Relaxed structures: P-3m1 Tm2O2S(01-11) on Ia-3 Y2O3(110)

3 cells of Tm2O2S(01-11) on 1 of Y2O3(110), with [10-1-1] along [1-1-1]; the film is strained by +3.6% and −4.8% in the plane and +1.1% along its normal. The learned potential PET-MAD placed the film on the substrate, for up to three pairs of terminations. DFT then relaxed up to 6 Å on each side of the interface, with the rest of the substrate held and the rest of the film rigid, and the same atoms of each slab alone.

The interface (102 O, 21 S, 42 Tm and 40 Y atoms), relaxed in r2SCAN+rVV10:
205
Lattice="9.167 0 0 -3.0557 8.6428 0 0 0 51.2" pbc="T T F"
O 5.155 0.825 6.534
O 5.423 8.007 6.547
Y 1.737 5.123 6.581
O 3.927 5.138 6.621
O -0.431 5.522 6.743
Y 4.38 2.929 6.782
Y -1.753 7.263 6.795
O 2.05 3.072 6.867
O 6.492 3.27 6.929
Y 7.308 1.183 6.955
Y 4.395 6.605 8.159
O -0.757 8.548 8.159
O 2.039 6.404 8.29
O -0.489 2.272 8.444
Y -1.496 4.283 8.41
Y 1.501 8.625 8.477
O 6.604 6.33 8.566
O 6.793 0.095 8.813
Y 1.686 2.013 8.762
O 4.019 2.173 8.805
O 6.594 3.25 10.223
O 4.067 5.609 10.203
Y -1.328 7.403 10.176
O -0.473 5.261 10.307
Y 7.82 1.367 10.387
Y 1.728 5.679 10.406
O 2.052 3.471 10.473
O 0.835 7.836 10.548
O 0.85 0.788 10.562
Y 4.398 3.394 10.627
O 3.917 8.638 11.936
Y 7.441 4.462 12.012
O -2.329 6.713 12.018
O 3.783 1.839 12.174
Y 1.528 2.161 12.256
O -0.727 2.482 12.337
Y 4.583 6.482 12.256
O 2.329 6.251 12.493
Y 1.726 8.502 12.499
O 5.25 4.326 12.575
Y 7.838 0.94 13.884
O 0.994 0.853 14.044
O 2.194 3.515 13.963
O -0.862 5.123 13.971
Y 4.385 2.96 14.127
Y -1.726 7.282 14.127
O 0.473 7.704 14.209
O 5.638 1.08 14.291
O 5.117 7.377 14.282
Y 1.329 5.542 14.37
O 5.385 4.231 15.679
O 8.173 2.119 15.76
Y 1.329 2.301 15.755
O 2.583 6.624 15.917
Y 4.583 0 15.998
Y -1.528 4.321 15.998
O 3.529 2.018 16.079
Y 4.782 6.342 16.241
O -2.061 6.524 16.236
O 0.727 4.412 16.317
Y 4.782 3.101 17.626
O 0.994 1.265 17.714
O 0.473 7.563 17.705
O 5.638 0.939 17.787
Y 7.838 1.361 17.869
Y 1.726 5.683 17.869
O 6.973 3.52 18.025
O 3.917 5.128 18.033
O 5.117 7.789 17.952
Y -1.726 7.703 18.112
O 0.842 4.337 19.436
Y 4.398 0.151 19.499
O 3.8 2.388 19.497
Y 1.534 2.19 19.695
O 6.85 6.178 19.667
Y 4.59 6.476 19.735
O 2.323 6.807 19.853
O 8.443 1.924 19.959
Y -1.339 4.18 19.978
O 2.196 0.015 20.126
Y 1.723 5.247 21.421
O 5.231 0.811 21.456
O 4.015 5.156 21.463
O 5.318 7.822 21.491
O 2.118 3.038 21.674
Y 4.397 2.955 21.657
O 6.578 3.399 21.69
Y -1.693 7.326 21.654
O -0.512 5.459 21.801
Y 7.465 1.249 21.911
O -0.366 2.51 23.131
Y 4.322 6.632 23.153
Y -1.486 4.318 23.412
O 2.075 6.347 23.359
O -0.777 8.427 23.376
Y 1.516 8.568 23.418
Y 1.684 1.927 23.478
O 6.804 0.091 23.688
O 3.96 2.114 23.774
O 6.181 5.785 23.907
O 1.973 3.56 25.067
O 0.24 0.849 25.196
O 4.085 6.608 25.367
Tm 2.231 5.657 25.728
Tm 7.449 0.044 25.798
S 6.64 2.766 25.829
S -0.509 5.512 25.874
Tm 3.834 2.499 26.005
Tm 0.246 2.799 26.073
Tm 5.793 5.466 26.104
Tm -1.285 8.253 26.089
S 1.49 8.441 26.087
O 3.944 4.468 26.8
O 2.006 1.646 26.933
O 6.075 7.453 26.892
O 7.066 0.245 28.008
O 1.957 5.946 27.957
O -0.077 3.09 28.13
Tm 2.159 7.989 28.75
Tm 7.197 2.252 28.793
Tm 0.107 5.147 28.778
S 4.438 2.071 28.888
S 6.445 4.965 28.867
S -0.665 7.821 28.884
Tm 3.644 4.777 28.963
Tm 5.689 7.676 29.022
Tm 1.661 1.883 29.074
O -0.233 1.051 29.791
O 1.814 3.951 29.779
O 3.825 6.812 29.754
O 6.883 2.468 30.919
O -0.247 5.349 30.919
O 1.79 8.23 30.919
Tm 4.975 1.628 31.673
Tm 7.013 4.509 31.673
Tm -0.117 7.39 31.673
S 2.226 1.472 31.797
S 4.263 4.353 31.797
S 6.3 7.234 31.797
Tm 8.639 1.316 31.92
Tm 1.509 4.197 31.92
Tm 3.546 7.078 31.92
O 6.733 0.475 32.674
O -0.397 3.356 32.674
O 1.641 6.237 32.674
O 4.659 1.88 33.826
O 6.696 4.761 33.826
O -0.434 7.642 33.826
Tm 2.752 1.04 34.58
Tm 4.789 3.921 34.58
Tm -2.341 6.802 34.58
S 0.002 0.884 34.704
S 2.039 3.765 34.704
S 4.076 6.646 34.704
Tm 6.415 0.728 34.827
Tm -0.715 3.609 34.827
Tm 1.322 6.489 34.827
O 6.546 2.768 35.581
O -0.583 5.649 35.581
O 1.454 8.53 35.581
O 2.435 1.292 36.733
O 4.472 4.173 36.733
O 6.509 7.053 36.733
Tm 0.528 0.452 37.487
Tm 2.565 3.333 37.487
Tm 4.602 6.214 37.487
S 6.945 0.296 37.611
S -0.185 3.177 37.611
S 1.852 6.058 37.611
Tm 4.191 0.14 37.734
Tm 6.228 3.021 37.734
Tm -0.902 5.901 37.734
O 4.323 2.18 38.488
O 6.36 5.061 38.488
O -0.77 7.942 38.488
O 0.245 0.705 39.683
O 2.283 3.586 39.683
O 4.32 6.467 39.683
Tm 0.39 2.766 40.44
Tm 2.427 5.647 40.44
Tm 4.464 8.528 40.44
S 6.758 2.593 40.591
S -0.372 5.474 40.591
S 1.665 8.355 40.591
Tm 3.966 2.408 40.755
Tm 6.003 5.288 40.755
Tm -1.127 8.169 40.755
O 2.073 1.582 41.548
O 4.11 4.463 41.548
O 6.147 7.343 41.548
O 7.151 0.156 42.592
O 0.021 3.037 42.592
O 2.058 5.917 42.592
Tm 7.333 2.188 43.387
Tm 0.203 5.069 43.387
Tm 2.24 7.95 43.387
Tm 1.665 1.874 43.746
Tm 3.702 4.755 43.746
Tm 5.739 7.636 43.746
S 4.566 1.984 43.759
S 6.604 4.865 43.759
S -0.526 7.746 43.759
O -0.231 1.053 44.439
O 1.806 3.934 44.439
O 3.843 6.815 44.439

The strained slab of P-3m1 Tm2O2S(01-11) alone (42 O, 21 S and 42 Tm atoms), relaxed in r2SCAN+rVV10:
105
Lattice="9.167 0 0 -3.0557 8.6428 0 0 0 33.6" pbc="T T F"
O 0.194 0.746 7.307
O 2.231 3.627 7.307
O 4.269 6.508 7.307
S 6.611 2.692 7.938
Tm 0.377 2.779 7.949
S -0.519 5.572 7.938
Tm 2.414 5.66 7.949
S 1.518 8.454 7.938
Tm 4.451 8.54 7.949
Tm 3.838 2.491 8.314
Tm 5.875 5.372 8.314
Tm -1.255 8.253 8.314
O 1.999 1.631 9.057
O 4.036 4.512 9.057
O 6.073 7.393 9.057
O 7.076 0.204 10.087
O -0.054 3.085 10.087
O 1.984 5.966 10.087
Tm 7.233 2.25 10.822
Tm 0.103 5.131 10.822
Tm 2.14 8.012 10.822
S 4.426 2.074 11
S 6.463 4.955 11
S -0.667 7.836 11
Tm 1.615 1.912 11.158
Tm 3.652 4.793 11.158
Tm 5.689 7.674 11.158
O -0.254 1.075 11.872
O 1.784 3.956 11.872
O 3.821 6.837 11.872
O 6.873 2.476 13.016
O -0.257 5.357 13.016
O 1.78 8.238 13.016
Tm 4.966 1.637 13.77
Tm 7.003 4.518 13.77
Tm -0.127 7.399 13.77
S 2.216 1.481 13.894
S 4.253 4.362 13.894
S 6.29 7.242 13.894
Tm 8.629 1.324 14.016
Tm 1.499 4.205 14.016
Tm 3.536 7.086 14.016
O 6.724 0.484 14.77
O -0.406 3.365 14.77
O 1.631 6.246 14.77
O 4.649 1.888 15.923
O 6.686 4.769 15.923
O -0.444 7.65 15.923
Tm 2.742 1.049 16.677
Tm 4.779 3.93 16.677
Tm -2.351 6.811 16.677
S -0.008 0.893 16.801
S 2.029 3.773 16.801
S 4.067 6.654 16.801
Tm 6.405 0.736 16.923
Tm -0.725 3.617 16.923
Tm 1.312 6.498 16.923
O 6.537 2.776 17.677
O -0.593 5.657 17.677
O 1.444 8.538 17.677
O 2.425 1.3 18.83
O 4.462 4.181 18.83
O 6.499 7.062 18.83
Tm 0.518 0.461 19.584
Tm 2.555 3.342 19.584
Tm 4.592 6.223 19.584
S 6.936 0.304 19.708
S -0.194 3.185 19.708
S 1.843 6.066 19.708
Tm 4.181 0.148 19.83
Tm 6.218 3.029 19.83
Tm -0.912 5.91 19.83
O 4.313 2.188 20.584
O 6.35 5.069 20.584
O -0.78 7.95 20.584
O 0.236 0.714 21.779
O 2.273 3.594 21.779
O 4.31 6.475 21.779
Tm 0.381 2.775 22.536
Tm 2.418 5.656 22.536
Tm 4.455 8.537 22.536
S 6.749 2.602 22.688
S -0.381 5.483 22.688
S 1.656 8.364 22.688
Tm 3.957 2.416 22.851
Tm 5.994 5.297 22.851
Tm -1.136 8.178 22.851
O 2.063 1.59 23.645
O 4.101 4.471 23.645
O 6.138 7.352 23.645
O 7.141 0.164 24.689
O 0.011 3.045 24.689
O 2.048 5.926 24.689
Tm 7.323 2.197 25.483
Tm 0.193 5.077 25.483
Tm 2.23 7.958 25.483
Tm 1.655 1.883 25.843
Tm 3.693 4.763 25.843
Tm 5.73 7.644 25.843
S 4.557 1.993 25.855
S 6.594 4.874 25.855
S -0.536 7.755 25.855
O -0.24 1.062 26.536
O 1.797 3.943 26.536
O 3.834 6.824 26.536

The interface (102 O, 21 S, 42 Tm and 40 Y atoms), relaxed in r2SCAN+rVV10:
205
Lattice="9.167 0 0 -3.0557 8.6428 0 0 0 51.84" pbc="T T F"
O 0.858 4.26 6.794
O 3.828 2.338 6.857
Y 4.315 0.217 6.983
O 6.652 5.924 7.012
O 2.449 6.985 7.055
Y 1.542 2.227 7.162
Y 4.61 6.529 7.189
Y -1.24 4.171 7.336
O 2.268 0.02 7.401
O -0.659 1.963 7.364
Y 1.724 5.346 8.503
O 5.252 7.834 8.738
O 5.252 0.819 8.802
O 4.039 5.229 8.78
Y -1.715 7.266 8.813
Y 4.409 2.998 8.893
O 6.603 3.384 9.035
O -0.465 5.402 9.036
Y 7.477 1.26 9.14
O 2.087 3.108 9.08
O -0.732 8.544 10.45
O 2.057 6.441 10.525
Y 4.379 6.633 10.57
O -0.462 2.312 10.716
Y 4.58 0.002 10.803
Y -1.515 4.332 10.789
O 6.586 6.342 10.851
Y 1.736 2.026 11.02
O 4.054 2.213 11.021
O 6.852 0.077 11.113
Y -1.329 7.422 12.41
O 6.584 3.242 12.489
O 4.05 5.587 12.498
O -0.473 5.26 12.57
Y 7.838 1.361 12.653
O 2.061 3.468 12.736
Y 1.726 5.683 12.653
O 0.862 0.806 12.817
O 0.861 7.841 12.808
Y 4.385 3.381 12.896
O 3.917 8.638 14.205
Y 7.441 4.462 14.281
O -2.329 6.713 14.286
O 3.783 1.839 14.443
Y 1.528 2.161 14.524
Y 4.583 6.482 14.524
O -0.727 2.482 14.606
O 5.25 4.326 14.844
O 2.329 6.251 14.762
Y 1.726 8.502 14.767
Y 7.838 0.94 16.152
O 2.194 3.515 16.232
O -0.862 5.123 16.24
O 0.994 0.853 16.313
Y 4.385 2.96 16.395
Y -1.726 7.282 16.395
O 0.473 7.704 16.478
O 5.638 1.08 16.559
Y 1.329 5.542 16.639
O 5.117 7.377 16.551
O 5.385 4.231 17.947
O 8.173 2.119 18.029
Y 1.329 2.301 18.023
O 2.583 6.624 18.185
Y 4.583 0 18.267
O 3.529 2.018 18.348
Y -1.528 4.321 18.267
Y 4.782 6.342 18.51
O -2.061 6.524 18.505
O 0.727 4.412 18.586
Y 4.786 3.104 19.895
O 0.991 1.226 19.959
O 0.478 7.566 19.986
O 5.634 0.93 20.086
Y 7.827 1.345 20.096
Y 1.733 5.693 20.128
O 5.119 7.766 20.22
O 6.967 3.545 20.33
O 3.911 5.121 20.319
Y -1.738 7.677 20.371
O 3.768 2.376 21.74
O 0.818 4.307 21.694
Y 4.37 0.13 21.815
Y 1.496 2.114 22.001
O 6.881 6.112 21.958
Y 4.6 6.466 22.09
O 2.36 6.836 22.078
O 8.387 1.957 22.153
O -0.844 8.634 22.308
Y -1.346 4.157 22.359
Y 1.736 5.189 23.524
O 5.467 7.983 23.453
Y 7.316 1.07 23.833
Y 4.359 2.994 23.813
O 3.964 5.196 23.846
Y -1.708 7.321 23.792
O 5.098 0.832 23.929
O 2.063 2.958 23.955
O 6.624 3.268 24.075
O -0.327 5.678 24.2
O -0.468 1.9 25.426
O 3.755 7.931 25.573
O 1.779 4.96 25.734
S 2.263 0.119 26.095
Tm 1.44 2.859 26.083
Tm 3.649 5.848 26.166
Tm 7.091 3.277 26.349
S 6.383 6.006 26.298
Tm 8.604 0.007 26.44
Tm 5.096 0.35 26.386
S 4.311 3.037 26.472
Tm 0.043 6.038 26.481
O -0.24 4.017 27.175
O 1.842 7.046 27.232
O 6.912 1.271 27.28
O 1.807 2.622 28.327
O 3.88 5.56 28.361
O 5.915 8.428 28.493
Tm 3.665 3.515 29.116
Tm 1.683 0.631 29.156
S 4.448 0.802 29.246
S 6.496 3.696 29.249
Tm 5.737 6.363 29.152
S -0.613 6.547 29.224
Tm 0.137 3.825 29.344
Tm 7.228 1.004 29.429
Tm 2.18 6.737 29.361
O -0.04 1.826 30.149
O 1.988 4.683 30.114
O 4.02 7.579 30.145
O 2.004 0.405 31.282
O 4.041 3.285 31.282
O 6.078 6.167 31.282
Tm 3.911 1.244 32.036
Tm 5.948 4.125 32.036
Tm -1.182 7.006 32.036
S 6.66 1.4 32.16
S -0.469 4.281 32.16
S 1.568 7.162 32.16
Tm 0.248 1.557 32.282
Tm 2.285 4.438 32.282
Tm 4.322 7.319 32.282
O 2.153 2.397 33.036
O 4.19 5.278 33.036
O 6.227 8.159 33.036
O 4.228 0.993 34.189
O 6.265 3.874 34.189
O -0.865 6.755 34.189
Tm 6.135 1.832 34.943
Tm -0.995 4.713 34.943
Tm 1.042 7.594 34.943
S -0.283 1.988 35.067
S 1.755 4.869 35.067
S 3.792 7.75 35.067
Tm 2.472 2.145 35.189
Tm 4.509 5.026 35.189
Tm -2.621 7.907 35.189
O 2.34 0.104 35.944
O 4.377 2.985 35.944
O 6.414 5.866 35.944
O 6.452 1.581 37.096
O -0.678 4.462 37.096
O 1.359 7.343 37.096
Tm -0.808 2.42 37.85
Tm 1.229 5.301 37.85
Tm 3.266 8.182 37.85
S 1.941 2.577 37.974
S 3.979 5.457 37.974
S 6.016 8.338 37.974
Tm 4.696 2.733 38.096
Tm 6.733 5.614 38.096
Tm -0.397 8.495 38.096
O 4.564 0.693 38.85
O 6.601 3.574 38.85
O -0.529 6.455 38.85
O -0.526 2.168 40.045
O 1.511 5.048 40.045
O 3.548 7.929 40.045
Tm 8.496 0.106 40.802
Tm 1.366 2.987 40.802
Tm 3.404 5.868 40.802
S 2.128 0.279 40.954
S 4.165 3.16 40.954
S 6.202 6.041 40.954
Tm 4.92 0.465 41.118
Tm 6.957 3.346 41.118
Tm -0.173 6.227 41.118
O 6.813 1.291 41.911
O -0.317 4.172 41.911
O 1.72 7.053 41.911
O 1.736 2.717 42.955
O 3.773 5.598 42.955
O 5.81 8.479 42.955
Tm 1.554 0.684 43.749
Tm 3.591 3.565 43.749
Tm 5.628 6.446 43.749
S 4.32 0.888 44.121
Tm 7.221 0.999 44.109
S 6.357 3.769 44.121
Tm 0.091 3.88 44.109
S -0.773 6.65 44.121
Tm 2.129 6.76 44.109
O -0.05 1.819 44.802
O 1.987 4.7 44.802
O 4.025 7.581 44.802
